Relaxed structures: amorphous Sb8Te64Se28

A learned potential made each cell by melting and quenching, and DFT then relaxed it at 0 K.

A cell of the glass, with its volume free (8 Sb, 28 Se and 64 Te atoms), relaxed in r2SCAN+rVV10:
100
Lattice="15.13 0 0 0 15.13 0 0 0 15.13" pbc="T T T"
Te 7.075 2.225 0.149
Sb 9.616 6.461 0.12
Te 2.846 4.278 0.154
Se 8.438 13.093 0.531
Te 3.752 7.569 0.824
Te 2.732 0.315 0.901
Te 6.33 9.117 0.865
Te 6.365 4.864 1.044
Te 9.525 9.31 1.053
Te 13.181 3.802 1.414
Te 12.697 6.682 1.424
Te 12.235 14.104 1.657
Te 13.195 9.962 1.831
Te 0.677 2.044 1.993
Te 2.061 9.918 1.952
Te 5.13 13.115 1.987
Te 9.607 14.746 2.1
Te 6.31 10.858 3.123
Te 0.838 12.125 3.277
Te 4.087 2.845 3.375
Te 9.78 5.27 3.504
Te 7.492 7.758 3.528
Te 6.829 3.073 3.628
Te 11.326 10.902 3.72
Te 14.449 0.431 3.812
Te 3.105 13.704 3.807
Te 11.879 3.42 3.892
Te 1.552 7.579 4.287
Sb 13.384 6.342 4.604
Te 5.336 6.423 4.628
Se 14.465 8.819 4.631
Te 6.352 14.918 4.81
Se 10.875 7.062 5.02
Te 12.872 12.641 5.333
Te 3.23 9.888 5.569
Se 6.892 12.506 5.637
Te 9.306 1.777 5.691
Se 0.962 0.393 5.827
Te 3.783 3.485 6.118
Te 10.27 12.951 6.17
Te 1.079 3.007 6.458
Se 4.765 8.03 6.54
Se 11.933 9.346 6.949
Se 8.208 9.479 6.963
Te 4.773 11.94 7.013
Se 10.207 3.716 7.081
Te 6.943 1.137 7.172
Se 13.404 5.902 7.219
Se 13.359 2.168 7.547
Te 0.805 5.968 7.558
Te 8.165 5.258 7.761
Sb 13.341 14.74 8.046
Sb 10.098 10.837 8.126
Se 1.385 11.944 8.265
Te 3.886 0.363 8.427
Te 13.774 9.548 8.711
Te 2.376 9.588 8.844
Sb 6.541 10.115 8.874
Se 10.948 0.104 9.182
Se 7.811 12.605 9.21
Se 7.181 3.482 9.276
Se 6.261 7.141 9.336
Te 4.028 2.963 9.51
Se 10.867 6.739 9.458
Sb 11.73 2.555 9.587
Te 3.839 6.447 9.78
Se 12.969 11.688 9.889
Se 14.976 14.874 10.029
Se 1.478 2.751 10.16
Te 0.642 5.131 10.284
Te 4.722 13.906 10.512
Te 12.997 7.646 10.612
Sb 0.384 12.337 10.675
Se 0.952 9.409 10.98
Se 8.261 9.425 11.017
Sb 8.991 6.714 11.337
Te 9.039 12.275 11.45
Te 8.856 3.537 11.647
Se 13.354 2.13 11.692
Te 9.438 14.975 11.945
Te 5.855 9.138 12.075
Te 2.695 14.057 12.357
Te 3.965 5.586 12.466
Te 6.296 2.629 12.619
Te 12.294 4.304 12.614
Te 12.099 13.362 12.771
Se 10.828 7.263 13.086
Te 2.83 8.033 13.367
Se 14.164 11.75 13.384
Te 2.829 1.779 13.617
Se 5.906 10.834 13.931
Te 7.37 14.634 13.88
Te 0.283 4.652 14.089
Se 7.226 6.345 14.131
Te 10.191 3.286 14.204
Te 12.863 0.312 14.418
Te 2.518 11.452 14.663
Te 14.961 7.24 14.902
Te 0.47 13.325 14.879
Se 11.5 10.406 15.003

A cell of the glass, with its volume free (8 Sb, 28 Se and 64 Te atoms), relaxed in r2SCAN+rVV10:
100
Lattice="15.1387 0 0 0 15.1387 0 0 0 15.1387" pbc="T T T"
Te 6.381 11.055 0.059
Sb 3.302 9.15 0.203
Te 8.823 14.783 0.344
Se 2.801 11.729 0.55
Te 14.707 14.693 0.461
Te 3.556 4.239 0.661
Te 8.665 9.682 0.938
Se 5.327 0.886 1.385
Se 11.329 2.994 1.579
Te 0.154 10.15 1.71
Te 13.651 4.148 1.792
Se 12.993 8.925 1.9
Sb 7.409 2.349 2.074
Se 11.649 14.49 2.204
Te 1.901 5.801 2.362
Te 4.31 12.292 2.549
Te 8.113 13.219 2.525
Te 5.847 7.847 2.82
Te 2.318 1.288 2.987
Te 13.397 12.848 3.053
Se 5.821 3.892 3.405
Se 14.941 1.467 3.484
Te 11.434 6.264 3.567
Te 11.318 1.597 3.693
Te 7.635 5.876 3.681
Te 1.766 9.089 3.725
Te 6.73 15.05 4.181
Te 2.325 13.23 4.267
Te 14.009 7.329 4.414
Te 9.63 8.328 4.381
Se 3.294 5.685 4.541
Se 12.271 11.219 4.666
Te 5.308 9.19 5.12
Te 7.555 10.828 5.074
Te 14.598 14.745 5.297
Te 10.833 4.368 5.431
Te 3.387 1.81 5.557
Te 1.674 10.904 5.808
Se 2.199 4.086 5.869
Te 8.419 0.183 6.343
Sb 7.344 3.588 6.484
Te 4.773 13.557 6.563
Se 14.185 6.143 6.664
Te 11.164 13.53 6.736
Te 13.541 11.996 6.975
Se 6.266 5.901 7.109
Te 9.482 7.767 7.231
Te 0.368 1.48 7.333
Te 12.8 2.055 7.412
Se 11.647 9.268 7.572
Te 8.151 10.692 7.779
Se 5.541 2.376 7.945
Te 2.318 7.32 8.047
Te 13.674 7.974 8.433
Se 3.179 12.723 8.381
Te 7.058 13.429 8.366
Se 11.467 0.095 8.594
Te 9.371 3.687 8.559
Te 4.288 8.974 9.048
Sb 4.889 4.87 9.081
Se 14.36 13.202 9.435
Te 12.846 3.624 9.829
Sb 7.634 1.991 10.037
Te 0.457 3.879 9.998
Sb 0.983 11.043 10.099
Sb 2.346 14.68 10.134
Te 8.534 7.042 10.322
Se 11.188 7.059 10.494
Se 5.541 7.289 10.513
Te 1.16 6.633 10.562
Sb 12.418 11.846 10.616
Te 5.592 12.219 10.68
Te 9.641 14.159 10.892
Se 6.475 4.081 11.123
Te 8.286 9.783 11.139
Se 4.661 0.204 11.171
Se 14.084 10.035 11.424
Se 2.495 9.118 11.557
Se 2.086 12.697 11.781
Te 3.829 2.673 11.917
Te 9.691 1.557 12.099
Te 12.196 5.556 12.362
Te 7.765 12.683 12.401
Te 1.217 1.739 12.499
Te 10.822 9.447 12.5
Se 12.296 13.241 12.869
Te 9.826 4.376 13.543
Te 3.189 5.604 13.451
Se 5.224 9.464 13.57
Se 1.286 9.238 13.671
Te 0.272 6.419 14.24
Te 14.348 12.368 14.174
Te 9.037 7.03 14.313
Te 6.284 14.918 14.335
Te 7.031 3.487 14.516
Te 10.437 11.302 14.55
Se 14.536 3.881 14.564
Te 2.101 0.306 14.742
Te 12.827 7.676 14.718
Te 6.434 6.138 14.882

A cell of the glass, with its volume free (8 Sb, 28 Se and 64 Te atoms), relaxed in r2SCAN+rVV10:
100
Lattice="15.085 0 0 0 15.085 0 0 0 15.085" pbc="T T T"
Se 1.909 2.137 0.149
Te 4.914 12.191 0.104
Te 3.79 14.835 0.117
Se 2.572 5.991 0.238
Te 5.789 8.488 0.385
Te 12.112 13.503 0.99
Te 8.115 11.547 1.332
Se 13.666 3.605 1.548
Sb 6.867 0.552 1.642
Sb 14.72 0.981 1.774
Te 2.409 4.003 1.852
Te 10.662 10.551 2.021
Se 0.52 13.464 2.084
Te 11.194 2.476 2.211
Te 1.232 9.611 2.455
Te 4.019 11.492 2.643
Te 5.668 4.273 2.727
Te 13.637 8.967 2.685
Te 6.081 8.006 3.113
Se 12.405 0.415 3.2
Se 8.845 1.198 3.198
Se 2.568 7.577 3.187
Se 5.257 1.829 3.373
Te 8.412 4.201 3.541
Te 14.533 5.153 3.526
Te 8.645 7.112 3.495
Se 1.03 1.684 3.901
Sb 2.079 14.402 3.894
Se 12.12 5.839 4.115
Te 5.438 13.148 4.429
Te 10.549 10.445 4.879
Se 7.569 11.66 4.903
Te 11.462 3.685 5.268
Te 12.647 12.286 5.335
Te 13.702 9.381 5.479
Te 3.145 4.955 5.67
Sb 2.413 7.671 5.865
Se 14.983 7.028 5.992
Te 1.802 10.881 6.027
Te 0.414 13.333 6.061
Te 6.594 6.192 6.332
Te 6.296 0.666 6.351
Se 3.765 1.578 6.449
Te 9.268 14.391 6.474
Se 13.525 0.74 6.667
Sb 14.678 3.067 6.942
Se 5.524 8.567 6.889
Te 9.354 6.793 6.976
Te 7.301 10.509 7.221
Se 12.461 4.242 7.577
Te 2.526 14.993 7.867
Se 9.766 1.275 8.104
Te 10.778 10.107 8.229
Te 3.753 11.08 8.206
Se 9.214 12.692 8.369
Te 3.109 4.466 8.473
Te 11.984 7.537 8.579
Te 13.243 11.322 8.635
Se 6.079 14.576 8.651
Te 6.195 4.817 8.764
Sb 12.752 14.942 9.03
Te 9.149 4.938 9.077
Te 2.23 7.126 9.128
Se 0.141 2.943 9.476
Se 0.069 13.964 9.946
Te 1.775 10.246 9.994
Sb 8.294 0.235 10.074
Te 3.816 0.426 10.327
Se 5.557 11.076 10.453
Te 12.964 2.217 10.595
Te 7.234 9.121 10.582
Te 10.475 6.792 10.893
Se 7.24 2.482 11.056
Se 13.21 10.395 11.088
Se 11.174 13.432 11.33
Te 9.202 10.942 11.429
Te 1.146 0.686 11.499
Te 3.746 6.988 11.592
Te 3.074 4.376 11.841
Te 14.937 7.321 11.919
Te 3.302 10.818 12.323
Te 10.504 0.609 12.473
Sb 13.487 12.608 12.483
Te 7.349 12.781 12.487
Te 0.315 4.796 12.699
Te 5.832 1.258 12.898
Te 8.175 5.745 12.904
Se 11.87 4.202 13.469
Te 11.547 8.21 13.574
Te 0.917 11.001 13.919
Te 1.326 14.29 13.968
Te 9.503 3.565 14.22
Te 12.87 0.413 14.311
Te 8.884 7.962 14.441
Te 4.993 6.026 14.459
Se 12.323 11.38 14.455
Te 0.263 8.382 14.559
Te 8.94 13.597 14.665
Se 6.535 2.569 15.054
Te 12.541 6.059 15.077

A cell of the glass, with its volume free (8 Sb, 28 Se and 64 Te atoms), relaxed in r2SCAN+rVV10:
100
Lattice="15.1599 0 0 0 15.1599 0 0 0 15.1599" pbc="T T T"
Se 0.895 7.001 0.027
Te 12.259 12.923 0.338
Sb 1.791 2.738 0.392
Te 12.598 9.392 0.504
Te 3.256 10.215 0.57
Te 5.307 4.545 1.18
Te 10.04 5.582 1.334
Te 9.975 11.601 1.318
Se 8.645 1.564 1.408
Sb 12.904 4.733 1.551
Te 6.634 9.299 1.787
Se 4.668 2.119 1.937
Te 1.013 5.244 1.934
Te 14.852 14.614 1.933
Te 6.336 13.073 2.069
Te 3.735 14.027 2.197
Se 0.201 1.897 2.501
Te 11.294 8.209 2.791
Te 1.896 11.19 2.78
Sb 11.021 15.057 2.903
Te 0.297 8.888 3.135
Sb 6.834 1.302 3.231
Se 12.533 2.69 3.213
Se 13.086 6.552 3.49
Se 9.704 12.821 3.555
Sb 9.997 3.361 3.758
Te 6.43 7.53 3.903
Te 3.716 6.941 3.957
Se 13.375 14.344 3.993
Te 7.03 3.879 4.365
Te 2.676 3.623 4.808
Se 9.841 0.952 4.971
Te 5.412 13.81 5.245
Te 1.674 1.094 5.352
Se 0.597 4.998 5.356
Te 9.463 6.975 5.676
Te 4.179 11.189 5.677
Te 0.384 8.739 5.843
Se 10.654 4.737 5.982
Te 0.696 12.877 5.958
Te 13.539 11.366 6.34
Te 3.192 8.312 6.351
Te 6.775 10.816 6.727
Te 11.551 13.309 6.81
Te 13.823 1.805 6.867
Te 7.798 3.276 7.203
Te 7.109 6.334 7.286
Te 11.7 8.563 7.668
Se 8.317 14.566 7.665
Te 5.063 2.746 7.83
Te 15.146 4.28 7.811
Te 5.687 14.882 7.777
Se 11.468 2.011 7.866
Te 2.5 0.793 8.035
Se 6.203 8.755 8.103
Te 2.215 11.655 8.16
Te 4.288 5.535 8.446
Te 9.877 10.541 8.58
Te 13.948 9.571 9.038
Te 14.942 15.105 8.962
Se 11.235 5.283 9.275
Te 1.298 6.648 9.383
Te 12.427 13.328 9.51
Se 8.481 13.228 9.57
Te 8.393 2.934 10.184
Te 3.735 9.991 10.306
Sb 11.712 2.927 10.363
Te 8.214 9.369 10.519
Se 14.232 3.73 10.558
Te 0.913 12.765 10.626
Se 14.39 7.562 10.661
Te 10.354 14.591 10.942
Se 4.666 5.731 10.981
Te 6.056 0.927 11.052
Se 2.572 2.838 11.173
Te 5.533 11.776 11.249
Te 7.765 5.293 11.42
Te 10.437 6.342 11.433
Te 3.986 14.162 11.459
Sb 0.249 1.807 11.937
Sb 2.231 5.277 11.968
Te 1.057 9.506 12.354
Se 12.557 0.542 12.455
Te 13.79 12.7 12.511
Te 9.739 10.138 12.798
Se 13.727 10.147 12.889
Se 11.512 4.62 13.063
Se 7.321 0.559 13.283
Te 8.247 13.329 13.387
Se 2.141 11.391 13.756
Se 15.07 3.509 13.935
Te 4.249 3.783 13.867
Se 9.334 8.003 14.206
Se 1.539 0.178 14.362
Te 13.576 7.045 14.521
Te 3.963 14.571 14.544
Te 6.063 11.992 14.585
Te 11.459 0.42 14.737
Te 9.666 3.434 14.661
Te 6.825 7.717 14.669

A cell of the glass, with its volume free (8 Sb, 28 Se and 64 Te atoms), relaxed in r2SCAN+rVV10:
100
Lattice="15.0653 0 0 0 15.0653 0 0 0 15.0653" pbc="T T T"
Te 13.936 7.911 0.193
Se 9.221 5.932 0.268
Te 0.779 5.424 0.689
Te 8.041 2.959 1.006
Te 5.539 5.546 0.984
Sb 11.006 2.543 1.059
Te 1.156 9.259 1.154
Se 13.8 2.374 1.615
Te 2.066 1.558 2.265
Te 7.66 0.566 2.447
Te 13.63 14.445 2.399
Te 10.245 14.67 2.431
Sb 10.408 6.698 2.477
Te 9.92 9.862 2.506
Se 4.091 10.291 2.609
Te 6.968 10.256 2.735
Se 4.072 4.655 2.892
Te 1.532 13.915 3.101
Te 14.428 5.205 3.182
Te 13.151 11.701 3.242
Se 4.303 1.604 3.419
Te 3.923 7.368 3.38
Se 10.908 4.152 3.771
Te 14.838 7.902 3.759
Se 8.228 6.734 3.915
Te 4.258 13.822 4.091
Se 0.363 11.182 4.362
Te 13.803 1.332 4.645
Sb 8.442 4.173 4.599
Te 3.529 11.012 4.957
Te 2.09 7.71 5.37
Te 11.023 8.084 5.498
Te 7.581 14.218 5.615
Te 11.352 0.858 6.041
Se 10.075 12.037 5.96
Te 12.765 5.384 6.1
Te 6.307 10.242 6.131
Se 3.555 3.998 6.169
Sb 5.524 5.691 6.191
Sb 12.417 13.253 6.229
Sb 3.644 0.519 6.256
Se 6.184 1.194 6.323
Te 14.729 3.401 6.845
Te 0.708 11.434 7.048
Te 0.427 14.223 7.037
Se 9.189 4.507 7.073
Te 8.612 8.322 7.184
Te 12.826 9.197 7.182
Se 6.59 12.447 7.361
Se 14.197 7.024 7.581
Se 4.335 7.523 7.654
Se 9.264 0.164 8.134
Te 6.894 4.338 8.282
Se 3.951 14.094 8.445
Sb 9.652 12.426 8.517
Te 13.05 2.01 8.669
Te 3.476 3.785 8.737
Se 12.244 12.712 8.756
Te 2.463 6.29 9.119
Se 9.661 9.498 9.062
Te 1.764 0.126 9.408
Se 4.136 10.452 9.499
Se 0.407 9.101 9.796
Se 6.344 7.387 10.049
Te 11.464 6.918 10.065
Te 1.809 11.232 10.193
Te 10.542 0.792 10.347
Te 5.717 0.971 10.316
Te 9.217 3.164 10.825
Te 14.626 2.069 11.023
Se 12.508 4.807 10.992
Te 6.985 13.2 11.085
Te 0.028 4.976 11.345
Se 3.492 1.664 11.393
Te 13.611 13.69 11.519
Sb 5.172 9.156 11.561
Te 7.81 10.631 11.842
Te 11.028 12.563 11.912
Te 12.531 10.011 12.133
Se 7.339 2.082 12.174
Te 7.365 6.402 12.21
Te 14.942 8.047 12.184
Te 5.275 4.498 12.266
Te 3.301 6.43 12.507
Te 10.597 7.969 12.472
Se 4.88 12.971 12.559
Te 1.823 10.431 13.731
Se 11.33 1.164 13.906
Te 14.488 14.24 14.083
Te 1.988 13.161 14.172
Te 2.85 1.424 14.303
Te 14.42 3.418 14.389
Te 11.489 4.862 14.488
Te 10.452 13.886 14.787
Te 5.443 1.095 14.917
Se 4.068 7.259 14.925
Te 9.639 10.463 14.853
Te 12.835 10.574 14.933
Te 5.828 13.143 14.906
Te 6.777 10.229 14.953

A cell of the glass, with its volume free (8 Sb, 28 Se and 64 Te atoms), relaxed in r2SCAN+rVV10:
100
Lattice="15.1354 0 0 0 15.1354 0 0 0 15.1354" pbc="T T T"
Te 1.79 9.457 0.038
Se 10.697 12.679 0.228
Te 3.78 3.379 0.55
Se 12.524 4.843 0.667
Se 4.687 12.125 0.669
Te 8.69 9.432 0.791
Te 1.416 6.783 0.986
Sb 4.279 9.702 1.628
Te 9.559 2.263 1.731
Te 14.578 11.949 1.706
Sb 8.637 6.78 1.963
Te 12.052 9.439 1.971
Te 3.981 6.332 2.114
Se 13.856 0.696 2.324
Te 7.033 3.49 2.384
Te 7.134 13.825 2.446
Se 2.581 13.81 2.814
Se 13.118 13.725 3.027
Se 11.007 7.356 3.066
Te 7.079 10.301 3.157
Te 9.326 0.149 3.485
Te 13.227 4.194 3.456
Se 6.918 7.734 3.732
Te 10.781 11.525 3.663
Te 14.545 10.188 3.805
Sb 4.262 0.408 3.868
Se 3.132 10.358 3.949
Te 10.744 4.322 4.649
Sb 0.813 14.556 4.601
Te 2.24 7.365 4.696
Se 5.917 13.74 4.761
Te 2.36 4.513 4.919
Te 6.922 2.724 5.029
Se 14.257 2.51 5.208
Te 9.858 9.766 5.563
Te 5.206 10.489 5.653
Te 0.853 11.781 5.776
Te 5.688 5.109 5.883
Se 2.722 0.594 5.969
Se 11.931 0.426 6.075
Se 0.191 7.824 6.204
Te 8.177 6.417 6.304
Te 11.592 6.495 6.313
Te 10.355 13.6 6.579
Te 4.397 8.019 7.101
Te 7.817 11.458 7.139
Te 13.502 12.186 7.177
Te 14.351 3.891 7.3
Se 1.798 4.286 7.36
Te 11.91 9.603 7.44
Te 14.167 14.993 7.383
Se 3.795 12.443 8.142
Se 9.123 1.795 8.259
Se 8.579 4.949 8.425
Sb 1.491 7.584 8.546
Te 5.36 2.863 8.575
Te 6.193 13.373 8.664
Se 9.205 14.627 8.707
Sb 11.667 2.515 8.81
Te 10.96 5.858 8.945
Se 1.058 10.109 8.949
Se 6.155 8.203 9.045
Te 2.204 14.134 9.191
Se 14.177 6.831 9.425
Te 12.745 0.19 10.083
Te 4.274 4.948 10.088
Se 5.326 1.15 10.494
Se 0.234 3.584 10.595
Te 7.844 11.917 10.617
Te 12.459 9.107 10.817
Se 11.366 3.501 11.203
Se 1.213 13.002 11.296
Te 7.753 1.256 11.391
Te 2.623 3.027 11.414
Te 8.754 7.118 11.43
Se 2.674 7.558 11.368
Sb 5.06 8.509 11.371
Sb 1.776 10.273 11.405
Se 4.367 10.997 11.409
Te 14.655 5.798 11.732
Te 10.432 10.63 12.115
Te 11.066 1.145 12.281
Te 7.609 4.866 12.62
Te 0.415 0.768 12.763
Te 14.268 9.188 12.9
Te 11.961 12.708 13.172
Te 7.006 12.401 13.254
Te 10.623 7.361 13.536
Te 2.099 4.896 13.862
Te 3.003 12.691 13.859
Te 7.003 1.885 13.995
Te 6.541 8.758 14.2
Te 4.235 0.912 14.41
Te 14.374 2.8 14.362
Te 10.104 4.708 14.407
Te 8.672 14.191 14.627
Te 5.891 6.124 14.778
Te 13.454 7.215 15.008
Te 12.431 0.956 15.131
Te 1.518 14.838 15.12
